Relaxed structures from a DFT study of gaseous SbCl4; name: antimony tetrachloride

They can include metastable forms and fragments. An ion may have rearranged or come apart. Learned potentials proposed many of the starting structures.

The neutral form of SbCl4 (4 Cl and 1 Sb atoms, doublet), relaxed in ωB97X-D3(BJ):
5
pbc="F F F"
Sb 0.13 -0.018 0.333
Cl -0.072 1.776 -1.078
Cl -1.782 0.388 1.715
Cl 2.459 -0.468 0.017
Cl -0.734 -1.679 -0.987

The cation of SbCl4 (4 Cl and 1 Sb atoms, charge +1, singlet), relaxed in ωB97X-D3(BJ):
5
pbc="F F F"
Sb 0 0.001 0
Cl 0.047 1.515 -1.625
Cl -1.275 0.735 1.664
Cl 2.063 -0.349 0.747
Cl -0.835 -1.902 -0.786

The anion of SbCl4 (4 Cl and 1 Sb atoms, charge -1, singlet), relaxed in ωB97X-D3(BJ):
5
pbc="F F F"
Sb 0.272 -0.588 0.013
Cl 0.225 1.056 -1.674
Cl -0.979 0.583 1.629
Cl 2.385 0.492 0.944
Cl -1.903 -1.543 -0.912
